Relaxed surfaces of PtZnV2O8 (Pnnm)

Miller indices refer to the conventional cell with roughly a = 8.3 Å, b = 6.3 Å, c = 5.6 Å. A slab's termination, or an adsorbate's site, needn't be the most stable one. Unless it was free, the lattice is the bulk crystal's, which may come from another functional.

A (121) slab (48 O, 6 Pt, 12 V and 6 Zn atoms), relaxed in r2SCAN+U with the first 24 atoms held:
72
Lattice="10.0174 0 0 3.7682 11.2066 0 0 0 21.4142" pbc="T T F"
O 5.263 3.078 8.63
O 10.238 3.014 8.684
O 12.888 11.193 8.651
O 11.318 5.764 8.769
O 7.88 11.108 8.776
O 6.309 5.68 8.894
V 7.452 0.526 9.014
O 12.122 8.421 8.973
V 2.443 0.439 9.142
O 7.147 8.395 9.053
Zn 1.884 3.844 9.456
Pt 6.893 3.844 9.456
Zn 3.768 9.447 9.456
Pt 8.777 9.447 9.456
V 11.342 7.248 9.771
V 6.334 7.161 9.899
O 5.432 10.473 9.939
O 10.406 10.499 9.859
O 7.477 2.008 10.019
O 2.468 1.923 10.143
O 9.674 7.786 10.137
O 3.548 4.673 10.229
O 8.522 4.609 10.283
O 4.665 7.701 10.262
O 3.779 8.728 4.727
O 8.895 9.731 5.745
O 11.142 7.578 6.043
V 3.054 8.622 6.125
O 12.136 10.192 6.243
O 4.341 1.976 6.339
O 5.483 4.57 6.324
O 8.202 7.021 6.31
V 9.414 8.223 6.339
O 9.439 1.846 6.36
O 10.314 4.633 6.501
O 3.432 6.83 6.547
Zn 4.963 0.216 6.681
Pt 9.926 0.016 6.923
Zn 7.024 5.623 6.889
Pt 11.909 5.837 6.884
V 4.506 3.475 7.134
V 9.505 3.347 7.272
O 4.201 9.332 7.39
O 2.863 4.17 7.508
O 6.654 0.771 7.63
O 1.636 0.777 7.686
O 7.847 3.944 7.686
O 9.665 8.683 7.923
O 7.889 10.211 10.989
O 5.939 3.743 11.227
O 12.15 6.91 11.227
O 7.132 6.916 11.283
O 10.922 3.517 11.405
O 3.336 9.561 11.523
V 4.281 4.34 11.641
V 9.279 4.212 11.779
Pt 1.876 1.849 12.028
Zn 6.762 2.064 12.024
Pt 3.86 7.671 11.99
Zn 8.822 7.471 12.231
O 0.335 0.858 12.366
O 3.472 3.053 12.411
O 5.583 0.666 12.603
O 8.302 3.117 12.589
O 9.445 5.711 12.574
O 4.346 5.841 12.552
V 8.14 10.671 12.573
O 5.418 8.701 12.669
V 4.483 10.271 12.788
O 2.644 0.108 12.869
O 8.658 9.163 13.168
O 3.759 10.165 14.186
